Relaxed structures from a DFT study of CCC adsorbed on Ir(111)

They can include metastable forms and reference structures, such as a clean host or a free molecule. Learned potentials proposed many of the starting structures, and made any amorphous part.

A slab (C3Ir96), relaxed in rev-vdW-DF2 with the first 64 atoms held:
99
Lattice="10.9144 0 0 -5.4572 9.4522 0 0 0 27.5" pbc="T T F"
Ir 1.364 0.788 6
Ir 4.093 0.788 6
Ir 6.822 0.788 6
Ir 9.55 0.788 6
Ir 0 3.151 6
Ir 2.729 3.151 6
Ir 5.457 3.151 6
Ir 8.186 3.151 6
Ir -1.364 5.514 6
Ir 1.364 5.514 6
Ir 4.093 5.514 6
Ir 6.822 5.514 6
Ir -2.729 7.877 6
Ir 0 7.877 6
Ir 2.729 7.877 6
Ir 5.457 7.877 6
Ir 0 0 8.228
Ir 2.729 0 8.228
Ir 5.457 0 8.228
Ir 8.186 0 8.228
Ir -1.364 2.363 8.228
Ir 1.364 2.363 8.228
Ir 4.093 2.363 8.228
Ir 6.822 2.363 8.228
Ir -2.729 4.726 8.228
Ir 0 4.726 8.228
Ir 2.729 4.726 8.228
Ir 5.457 4.726 8.228
Ir -4.093 7.089 8.228
Ir -1.364 7.089 8.228
Ir 1.364 7.089 8.228
Ir 4.093 7.089 8.228
Ir 0 1.575 10.456
Ir 2.729 1.575 10.456
Ir 5.457 1.575 10.456
Ir 8.186 1.575 10.456
Ir -1.364 3.938 10.456
Ir 1.364 3.938 10.456
Ir 4.093 3.938 10.456
Ir 6.822 3.938 10.456
Ir -2.729 6.301 10.456
Ir 0 6.301 10.456
Ir 2.729 6.301 10.456
Ir 5.457 6.301 10.456
Ir -4.093 8.665 10.456
Ir -1.364 8.665 10.456
Ir 1.364 8.665 10.456
Ir 4.093 8.665 10.456
Ir 1.364 0.788 12.684
Ir 4.093 0.788 12.684
Ir 6.822 0.788 12.684
Ir 9.55 0.788 12.684
Ir 0 3.151 12.684
Ir 2.729 3.151 12.684
Ir 5.457 3.151 12.684
Ir 8.186 3.151 12.684
Ir -1.364 5.514 12.684
Ir 1.364 5.514 12.684
Ir 4.093 5.514 12.684
Ir 6.822 5.514 12.684
Ir -2.729 7.877 12.684
Ir 0 7.877 12.684
Ir 2.729 7.877 12.684
Ir 5.457 7.877 12.684
Ir 2.732 0.009 14.9
Ir 5.46 0.009 14.893
Ir 8.182 0 14.886
Ir -1.356 2.361 14.893
Ir 1.377 2.385 14.918
Ir 4.1 2.373 14.896
Ir 6.826 2.386 14.927
Ir -2.731 4.729 14.87
Ir 0.008 4.726 14.869
Ir 2.719 4.72 14.924
Ir 5.47 4.723 14.926
Ir -4.078 7.077 14.902
Ir -1.361 7.079 14.923
Ir 1.357 7.075 14.907
Ir 4.096 7.075 14.895
Ir -5.452 9.451 14.886
Ir -1.346 3.819 17.034
Ir 0.022 1.513 17.068
Ir 8.194 1.515 17.069
Ir 2.742 1.586 17.092
Ir 5.468 1.586 17.087
Ir 4.105 3.929 17.103
Ir 2.776 6.32 17.08
Ir 5.428 6.33 17.081
Ir -4.087 8.674 17.084
Ir -1.354 8.709 17.077
Ir 1.373 8.672 17.078
Ir 4.098 8.664 17.076
Ir 6.824 3.933 17.247
Ir -2.746 6.388 17.152
Ir 0.03 6.389 17.157
Ir 1.392 3.93 17.257
C -2.651 4.802 18.436
C -0.046 4.803 18.442
C -1.349 4.76 18.928

A slab (C3Ir96), relaxed in rev-vdW-DF2 with the first 64 atoms held:
99
Lattice="10.9144 0 0 -5.4572 9.4522 0 0 0 27.5" pbc="T T F"
Ir 1.364 0.788 6
Ir 4.093 0.788 6
Ir 6.822 0.788 6
Ir 9.55 0.788 6
Ir 0 3.151 6
Ir 2.729 3.151 6
Ir 5.457 3.151 6
Ir 8.186 3.151 6
Ir -1.364 5.514 6
Ir 1.364 5.514 6
Ir 4.093 5.514 6
Ir 6.822 5.514 6
Ir -2.729 7.877 6
Ir 0 7.877 6
Ir 2.729 7.877 6
Ir 5.457 7.877 6
Ir 0 0 8.228
Ir 2.729 0 8.228
Ir 5.457 0 8.228
Ir 8.186 0 8.228
Ir -1.364 2.363 8.228
Ir 1.364 2.363 8.228
Ir 4.093 2.363 8.228
Ir 6.822 2.363 8.228
Ir -2.729 4.726 8.228
Ir 0 4.726 8.228
Ir 2.729 4.726 8.228
Ir 5.457 4.726 8.228
Ir -4.093 7.089 8.228
Ir -1.364 7.089 8.228
Ir 1.364 7.089 8.228
Ir 4.093 7.089 8.228
Ir 0 1.575 10.456
Ir 2.729 1.575 10.456
Ir 5.457 1.575 10.456
Ir 8.186 1.575 10.456
Ir -1.364 3.938 10.456
Ir 1.364 3.938 10.456
Ir 4.093 3.938 10.456
Ir 6.822 3.938 10.456
Ir -2.729 6.301 10.456
Ir 0 6.301 10.456
Ir 2.729 6.301 10.456
Ir 5.457 6.301 10.456
Ir -4.093 8.665 10.456
Ir -1.364 8.665 10.456
Ir 1.364 8.665 10.456
Ir 4.093 8.665 10.456
Ir 1.364 0.788 12.684
Ir 4.093 0.788 12.684
Ir 6.822 0.788 12.684
Ir 9.55 0.788 12.684
Ir 0 3.151 12.684
Ir 2.729 3.151 12.684
Ir 5.457 3.151 12.684
Ir 8.186 3.151 12.684
Ir -1.364 5.514 12.684
Ir 1.364 5.514 12.684
Ir 4.093 5.514 12.684
Ir 6.822 5.514 12.684
Ir -2.729 7.877 12.684
Ir 0 7.877 12.684
Ir 2.729 7.877 12.684
Ir 5.457 7.877 12.684
Ir 0.006 0.006 14.895
Ir 2.735 0.013 14.906
Ir 5.456 0.005 14.897
Ir 8.191 0.001 14.885
Ir -1.355 2.368 14.895
Ir 1.381 2.364 14.902
Ir 4.087 2.362 14.897
Ir 6.819 2.365 14.893
Ir -2.728 4.727 14.893
Ir 0.034 4.706 14.938
Ir 2.73 4.72 14.887
Ir 5.429 4.701 14.944
Ir -1.352 7.083 14.891
Ir 1.374 7.088 14.908
Ir 4.091 7.083 14.91
Ir 6.815 7.085 14.888
Ir -0.029 1.575 17.075
Ir 5.511 1.571 17.081
Ir 8.2 1.582 17.079
Ir -1.375 3.937 17.083
Ir 6.856 3.93 17.086
Ir -2.722 6.299 17.071
Ir -0.031 6.316 17.076
Ir 5.513 6.312 17.076
Ir -4.088 8.642 17.066
Ir -1.35 8.633 17.07
Ir 1.358 8.707 17.076
Ir 4.124 8.698 17.073
Ir 2.749 1.414 17.188
Ir 1.322 3.974 17.218
Ir 4.155 3.971 17.216
Ir 2.731 6.459 17.166
C 2.734 2.724 18.532
C 2.774 5.204 18.555
C 2.721 3.954 19.067

A slab (C3Ir96), relaxed in rev-vdW-DF2 with the first 64 atoms held:
99
Lattice="10.9144 0 0 -5.4572 9.4522 0 0 0 27.5" pbc="T T F"
Ir 1.364 0.788 6
Ir 4.093 0.788 6
Ir 6.822 0.788 6
Ir 9.55 0.788 6
Ir 0 3.151 6
Ir 2.729 3.151 6
Ir 5.457 3.151 6
Ir 8.186 3.151 6
Ir -1.364 5.514 6
Ir 1.364 5.514 6
Ir 4.093 5.514 6
Ir 6.822 5.514 6
Ir -2.729 7.877 6
Ir 0 7.877 6
Ir 2.729 7.877 6
Ir 5.457 7.877 6
Ir 0 0 8.228
Ir 2.729 0 8.228
Ir 5.457 0 8.228
Ir 8.186 0 8.228
Ir -1.364 2.363 8.228
Ir 1.364 2.363 8.228
Ir 4.093 2.363 8.228
Ir 6.822 2.363 8.228
Ir -2.729 4.726 8.228
Ir 0 4.726 8.228
Ir 2.729 4.726 8.228
Ir 5.457 4.726 8.228
Ir -4.093 7.089 8.228
Ir -1.364 7.089 8.228
Ir 1.364 7.089 8.228
Ir 4.093 7.089 8.228
Ir 0 1.575 10.456
Ir 2.729 1.575 10.456
Ir 5.457 1.575 10.456
Ir 8.186 1.575 10.456
Ir -1.364 3.938 10.456
Ir 1.364 3.938 10.456
Ir 4.093 3.938 10.456
Ir 6.822 3.938 10.456
Ir -2.729 6.301 10.456
Ir 0 6.301 10.456
Ir 2.729 6.301 10.456
Ir 5.457 6.301 10.456
Ir -4.093 8.665 10.456
Ir -1.364 8.665 10.456
Ir 1.364 8.665 10.456
Ir 4.093 8.665 10.456
Ir 1.364 0.788 12.684
Ir 4.093 0.788 12.684
Ir 6.822 0.788 12.684
Ir 9.55 0.788 12.684
Ir 0 3.151 12.684
Ir 2.729 3.151 12.684
Ir 5.457 3.151 12.684
Ir 8.186 3.151 12.684
Ir -1.364 5.514 12.684
Ir 1.364 5.514 12.684
Ir 4.093 5.514 12.684
Ir 6.822 5.514 12.684
Ir -2.729 7.877 12.684
Ir 0 7.877 12.684
Ir 2.729 7.877 12.684
Ir 5.457 7.877 12.684
Ir 2.726 0.026 14.938
Ir -1.355 2.364 14.893
Ir 1.374 2.373 14.914
Ir 4.094 2.352 14.888
Ir 6.828 2.359 14.896
Ir -2.722 4.737 14.893
Ir 0.01 4.73 14.897
Ir 2.732 4.724 14.876
Ir 5.467 4.73 14.888
Ir -1.373 7.094 14.905
Ir 1.366 7.078 14.897
Ir 4.088 7.076 14.914
Ir 6.798 7.078 14.938
Ir -5.449 9.447 14.907
Ir -0.006 9.441 14.893
Ir 2.732 9.443 14.893
Ir -0.027 1.548 17.084
Ir 5.519 1.518 17.071
Ir 8.203 1.565 17.077
Ir -1.345 3.936 17.08
Ir 4.234 3.857 17.052
Ir 6.902 3.913 17.071
Ir -2.721 6.293 17.086
Ir -0.002 6.303 17.07
Ir 1.376 8.649 17.08
Ir -4.08 8.657 17.09
Ir -1.353 8.662 17.086
Ir 4.103 8.702 17.084
Ir 1.306 3.938 17.172
Ir 2.7 6.353 17.172
Ir 2.738 1.55 17.266
Ir 5.483 6.306 17.266
C 2.704 3.217 18.483
C 4.022 5.501 18.483
C 3.418 4.327 18.901

A slab (C3Ir96), relaxed in rev-vdW-DF2 with the first 64 atoms held:
99
Lattice="10.9144 0 0 -5.4572 9.4522 0 0 0 27.5" pbc="T T F"
Ir 1.364 0.788 6
Ir 4.093 0.788 6
Ir 6.822 0.788 6
Ir 9.55 0.788 6
Ir 0 3.151 6
Ir 2.729 3.151 6
Ir 5.457 3.151 6
Ir 8.186 3.151 6
Ir -1.364 5.514 6
Ir 1.364 5.514 6
Ir 4.093 5.514 6
Ir 6.822 5.514 6
Ir -2.729 7.877 6
Ir 0 7.877 6
Ir 2.729 7.877 6
Ir 5.457 7.877 6
Ir 0 0 8.228
Ir 2.729 0 8.228
Ir 5.457 0 8.228
Ir 8.186 0 8.228
Ir -1.364 2.363 8.228
Ir 1.364 2.363 8.228
Ir 4.093 2.363 8.228
Ir 6.822 2.363 8.228
Ir -2.729 4.726 8.228
Ir 0 4.726 8.228
Ir 2.729 4.726 8.228
Ir 5.457 4.726 8.228
Ir -4.093 7.089 8.228
Ir -1.364 7.089 8.228
Ir 1.364 7.089 8.228
Ir 4.093 7.089 8.228
Ir 0 1.575 10.456
Ir 2.729 1.575 10.456
Ir 5.457 1.575 10.456
Ir 8.186 1.575 10.456
Ir -1.364 3.938 10.456
Ir 1.364 3.938 10.456
Ir 4.093 3.938 10.456
Ir 6.822 3.938 10.456
Ir -2.729 6.301 10.456
Ir 0 6.301 10.456
Ir 2.729 6.301 10.456
Ir 5.457 6.301 10.456
Ir -4.093 8.665 10.456
Ir -1.364 8.665 10.456
Ir 1.364 8.665 10.456
Ir 4.093 8.665 10.456
Ir 1.364 0.788 12.684
Ir 4.093 0.788 12.684
Ir 6.822 0.788 12.684
Ir 9.55 0.788 12.684
Ir 0 3.151 12.684
Ir 2.729 3.151 12.684
Ir 5.457 3.151 12.684
Ir 8.186 3.151 12.684
Ir -1.364 5.514 12.684
Ir 1.364 5.514 12.684
Ir 4.093 5.514 12.684
Ir 6.822 5.514 12.684
Ir -2.729 7.877 12.684
Ir 0 7.877 12.684
Ir 2.729 7.877 12.684
Ir 5.457 7.877 12.684
Ir 8.195 0 14.907
Ir -1.358 2.365 14.886
Ir 1.371 2.37 14.895
Ir 4.099 2.377 14.906
Ir 6.821 2.369 14.897
Ir -2.731 4.729 14.894
Ir 0.01 4.732 14.895
Ir 2.747 4.728 14.902
Ir 5.452 4.726 14.897
Ir -1.363 7.091 14.893
Ir 1.4 7.069 14.939
Ir 4.095 7.084 14.887
Ir 6.794 7.064 14.944
Ir -2.735 9.449 14.888
Ir 0.012 9.446 14.891
Ir 5.455 9.447 14.911
Ir 5.472 1.545 17.07
Ir 0.032 1.61 17.073
Ir 2.734 1.554 17.066
Ir 8.181 1.619 17.076
Ir -1.349 3.946 17.079
Ir 1.337 3.939 17.076
Ir 6.876 3.935 17.081
Ir -2.695 6.295 17.086
Ir -0.011 6.301 17.084
Ir -4.039 8.675 17.076
Ir -1.357 8.663 17.071
Ir 1.333 8.68 17.076
Ir 4.115 3.778 17.187
Ir 2.686 6.339 17.219
Ir 5.519 6.334 17.216
Ir 4.097 8.823 17.166
C 4.104 5.089 18.53
C 4.115 7.566 18.553
C 4.091 6.318 19.071
